Relaxed point defects in Zr5C4 (R-3m)

Each is one defect in a periodic cell, named by the atoms that it adds and removes. Nearby atoms may have rearranged, and its site needn't be the most stable one. Unless it was free, the lattice is the bulk crystal's, which may come from another functional.

Al in place of one Zr atom (AlC36Zr44, net moment 0.6 μB), relaxed in r2SCAN:
81
Lattice="-5.0222 -8.6987 0 10.0444 0 0 0 3.8661 13.4991" pbc="T T T"
Zr -3.347 -5.8 0.001
Zr 0 -5.8 0.006
Zr 3.347 -5.8 0.001
Zr -1.674 -2.899 0.003
Zr 1.674 -2.899 0.003
Zr 5.022 -2.901 0.002
Zr 0 -0.001 0.004
Zr 3.346 0.001 0.003
Zr 6.698 0.001 0.003
C -3.349 -7.733 1.369
C 0 -7.732 1.364
C 3.349 -7.733 1.369
C -1.673 -4.833 1.366
C 1.673 -4.833 1.366
C 5.022 -4.834 1.364
C 0 -1.931 1.371
C 3.348 -1.932 1.364
C 6.697 -1.932 1.364
Zr 3.344 -3.87 2.644
Zr 6.7 -3.87 2.644
Zr 5.022 -0.962 2.642
Zr -1.678 -6.766 2.656
Zr 1.678 -6.766 2.656
Zr 5.022 -6.766 2.656
Zr 0 -3.863 2.654
Zr 1.672 -0.966 2.656
Zr 8.372 -0.966 2.656
C -3.348 -5.806 4.137
C 0 -5.799 4.137
C 3.348 -5.806 4.137
C -1.668 -2.896 4.137
C 1.668 -2.896 4.137
C 5.022 -2.9 4.111
C 3.343 0.003 4.139
C 6.702 0.003 4.139
C 0 -0.001 4.152
Zr -1.676 -4.83 5.294
Zr 1.676 -4.83 5.294
Zr 5.022 -4.819 5.28
Zr 0 -1.924 5.318
Zr 3.36 -1.941 5.278
Zr 6.685 -1.941 5.278
Zr 1.664 0.963 5.318
Zr 5.022 0.965 5.292
Zr 8.381 0.963 5.318
Zr -3.36 -5.81 8.209
Zr 0 -5.8 8.203
Zr 3.36 -5.81 8.209
Zr -1.671 -2.885 8.209
Zr 1.671 -2.885 8.209
Zr 5.022 -2.9 8.205
Zr 3.334 -0.005 8.21
Zr 6.711 -0.005 8.21
Al 0 0 8.367
C -1.675 -4.832 9.346
C 1.675 -4.832 9.346
C 0 -1.923 9.337
C 1.666 0.962 9.336
C 5.022 0.966 9.348
C 8.378 0.962 9.336
C 5.022 -4.841 9.361
C 3.341 -1.928 9.361
C 6.703 -1.928 9.361
Zr -1.662 -0.96 10.839
Zr 1.662 -0.96 10.839
Zr 0 1.92 10.839
Zr -3.349 -3.867 10.854
Zr 0 -3.857 10.856
Zr 3.349 -3.867 10.854
Zr 5.022 -0.967 10.853
Zr 3.34 1.928 10.855
Zr 6.704 1.928 10.855
C -1.673 -2.9 12.121
C 1.673 -2.9 12.121
C 5.022 -2.9 12.125
C 0 0.001 12.111
C 3.347 0.001 12.122
C 6.697 0.001 12.122
C 1.675 2.899 12.123
C 5.022 2.9 12.11
C 8.37 2.899 12.123

Al in place of one C atom (AlC35Zr45, net moment 2.8 μB), relaxed in r2SCAN:
81
Lattice="-5.0222 -8.6987 0 10.0444 0 0 0 3.8661 13.4991" pbc="T T T"
Zr 0 -0.002 0.002
C 5.022 -4.832 1.348
C 3.349 -1.933 1.347
C 6.696 -1.933 1.347
C -3.348 -7.733 1.366
C 0 -7.728 1.352
C 3.348 -7.733 1.366
C -1.67 -4.834 1.352
C 1.67 -4.834 1.352
C 0 -1.933 1.365
Zr -1.67 -6.763 2.622
Zr 1.67 -6.763 2.622
Zr 5.022 -6.69 2.603
Zr 0 -3.87 2.622
Zr 3.345 -3.867 2.644
Zr 6.699 -3.867 2.644
Zr 1.74 -1.005 2.603
Zr 5.022 -0.964 2.644
Zr 8.305 -1.005 2.603
C -3.332 -5.769 4.09
C 0 -5.799 4.136
C 3.332 -5.769 4.09
C -1.693 -2.929 4.089
C 1.693 -2.929 4.089
C 3.383 -0.001 4.089
C 6.661 -0.001 4.089
C 5.022 -2.899 4.175
Al 0 0 4.476
Zr 5.022 -4.89 5.278
Zr -1.695 -4.82 5.266
Zr 1.695 -4.82 5.266
Zr 3.298 -1.904 5.278
Zr 6.747 -1.904 5.278
Zr 5.022 0.942 5.266
Zr 0 -2.309 5.456
Zr 2.001 1.154 5.455
Zr 8.044 1.154 5.455
Zr 0 0 8.135
Zr -3.35 -5.783 8.233
Zr 0 -5.799 8.199
Zr 3.35 -5.783 8.233
Zr -1.689 -2.906 8.231
Zr 1.689 -2.906 8.231
Zr 5.022 -2.9 8.215
Zr 3.361 -0.01 8.231
Zr 6.683 -0.01 8.231
C -1.668 -4.837 9.366
C 1.668 -4.837 9.366
C 5.022 -4.824 9.381
C 0 -1.921 9.356
C 3.357 -1.938 9.379
C 6.687 -1.938 9.379
C 1.663 0.961 9.351
C 5.022 0.975 9.367
C 8.381 0.961 9.351
Zr 0 -3.863 10.845
Zr -1.665 -0.964 10.836
Zr 1.665 -0.964 10.836
Zr 0 1.928 10.844
Zr 3.348 1.933 10.849
Zr 6.696 1.933 10.849
Zr -3.353 -3.865 10.86
Zr 3.353 -3.865 10.86
Zr 5.022 -0.969 10.856
C -1.676 -2.901 12.122
C 1.676 -2.901 12.122
C 5.022 -2.899 12.131
C 0 0.004 12.119
C 3.347 0.001 12.124
C 6.698 0.001 12.124
C 1.675 2.898 12.125
C 5.022 2.9 12.123
C 8.37 2.898 12.125
Zr -1.669 -4.828 13.479
Zr 1.669 -4.828 13.479
Zr -3.339 -1.93 13.48
Zr 0 -1.932 13.485
Zr 3.339 -1.93 13.48
Zr -1.672 0.96 13.477
Zr 1.672 0.96 13.477
Zr 5.022 0.966 13.489
